Relaxed structures from a DFT study of the gas-phase protolysis WCl5 + HN(CH3)2 → W(N(CH3)2)Cl4 + HCl

They can include metastable forms and fragments. Learned potentials proposed many of the starting structures.

A free molecule (2 C, 4 Cl, 6 H, 1 N and 1 W atoms, doublet), relaxed in ωB97X-D3(BJ):
14
pbc="F F F"
W 0.632 1.479 -0.254
C -1.329 -0.432 0.78
H -1.122 -1.075 1.651
H -2.063 -0.93 0.126
H -1.745 0.52 1.126
N -0.09 -0.209 0.036
C 0.529 -1.439 -0.457
H -0.174 -1.958 -1.13
H 0.769 -2.094 0.395
H 1.449 -1.212 -1.006
Cl 1.152 1.306 -2.495
Cl 0.421 2.37 1.862
Cl 2.843 1.053 0.244
Cl -1.272 2.621 -0.877

The reactants' complex (2 C, 5 Cl, 7 H, 1 N and 1 W atoms, doublet), relaxed in ωB97X-D3(BJ):
16
pbc="F F F"
W 1.081 0.69 1.212
Cl 1.945 1.558 -0.698
Cl 2.462 1.618 2.736
Cl -0.232 -0.435 2.728
Cl -0.356 2.503 1.333
Cl 2.446 -1.181 1.007
C 0.189 -0.845 -1.541
H 0.197 0.042 -2.185
H 1.208 -1.238 -1.454
H -0.468 -1.609 -1.986
N -0.317 -0.47 -0.2
H -0.37 -1.332 0.338
C -1.692 0.069 -0.304
H -2.336 -0.636 -0.853
H -1.658 1.028 -0.835
H -2.097 0.239 0.7
